Relaxed structures: Fm-3m KBr(110) on P-4m2 HgCdTe2(100) [zincblende (110)]

1 cell of KBr(110) on 1 of HgCdTe2(100), with [1-10] along [010]; the film is strained by +0.1% and −0.4% in the plane and +0.4% along its normal. The learned potential PET-MAD placed the film on the substrate, for up to three pairs of terminations. DFT then relaxed up to 6 Å on each side of the interface, with the rest of the substrate held and the rest of the film rigid, and the same atoms of each slab alone.

The interface (8 Br, 5 Cd, 5 Hg, 8 K and 10 Te atoms), relaxed in r2SCAN+rVV10:
36
Lattice="4.6089 0 0 0 6.5552 0 0 0 53.76" pbc="T T F"
Te 2.302 4.779 7.053
Hg 4.608 6.106 7.851
Cd 2.307 3.359 9.493
Te 0.002 1.704 9.595
Hg 0 0 11.875
Te 2.304 4.909 11.875
Te 0 1.646 14.18
Cd 2.304 3.278 14.18
Hg 0 0 16.484
Te 2.304 4.909 16.484
Te 0 1.646 18.788
Cd 2.304 3.278 18.788
Hg 0 0 21.093
Te 2.304 4.909 21.093
Te 0 1.646 23.397
Cd 2.304 3.278 23.397
Te 2.312 4.951 25.676
Hg 0.01 0.066 25.754
Cd 2.306 3.143 27.784
Te 0.004 1.554 28.105
Br 2.315 4.085 30.461
K 2.311 0.712 30.574
Br 0.007 0.75 32.846
K 0.011 4.019 32.764
K 2.315 0.742 35.132
Br 2.315 4.02 35.132
Br 0.011 0.742 37.454
K 0.011 4.02 37.454
K 2.315 0.742 39.776
Br 2.315 4.02 39.776
Br 0.011 0.742 42.099
K 0.011 4.02 42.099
Br 2.312 4.021 44.43
K 2.321 0.743 44.465
K 0.004 4.014 46.645
Br 0.022 0.738 46.707

The strained slab of Fm-3m KBr(110) alone (8 Br and 8 K atoms), relaxed in r2SCAN+rVV10:
16
Lattice="4.6089 0 0 0 6.5552 0 0 0 30.24" pbc="T T F"
Br 2.324 4.015 7.029
K 2.311 0.735 7.09
Br 0.008 0.741 9.305
K 0.014 4.018 9.27
K 2.315 0.742 11.636
Br 2.315 4.02 11.636
Br 0.011 0.742 13.958
K 0.011 4.02 13.958
K 2.315 0.742 16.28
Br 2.315 4.02 16.28
Br 0.011 0.742 18.602
K 0.011 4.02 18.602
Br 2.312 4.021 20.934
K 2.321 0.743 20.969
K 0.004 4.014 23.149
Br 0.022 0.738 23.211

The interface (8 Br, 5 Cd, 5 Hg, 8 K and 10 Te atoms), relaxed in r2SCAN+rVV10:
36
Lattice="4.6089 0 0 0 6.5552 0 0 0 53.76" pbc="T T F"
Te 0.003 1.51 7.016
Cd 2.307 2.846 7.837
Hg 0.003 0.12 9.44
Te 2.305 4.975 9.608
Te 0 1.646 11.862
Cd 2.304 3.278 11.862
Hg 0 0 14.166
Te 2.304 4.909 14.166
Te 0 1.646 16.471
Cd 2.304 3.278 16.471
Hg 0 0 18.775
Te 2.304 4.909 18.775
Te 0 1.646 21.08
Cd 2.304 3.278 21.08
Hg 0 0 23.384
Te 2.304 4.909 23.384
Te 0.01 1.688 25.659
Cd 2.315 3.325 25.729
Hg 0.015 6.309 27.635
Te 2.318 4.8 28.088
Br 0.022 0.825 30.473
K 0.019 4.035 30.657
K 2.327 0.779 32.789
Br 2.328 4.061 32.884
Br 0.025 0.789 35.165
K 0.025 4.066 35.165
K 2.33 0.789 37.487
Br 2.33 4.066 37.487
Br 0.025 0.789 39.809
K 0.025 4.066 39.809
K 2.33 0.789 42.132
Br 2.33 4.066 42.132
Br 0.023 0.79 44.463
K 0.031 4.067 44.498
K 2.323 0.783 46.678
Br 2.341 4.062 46.74
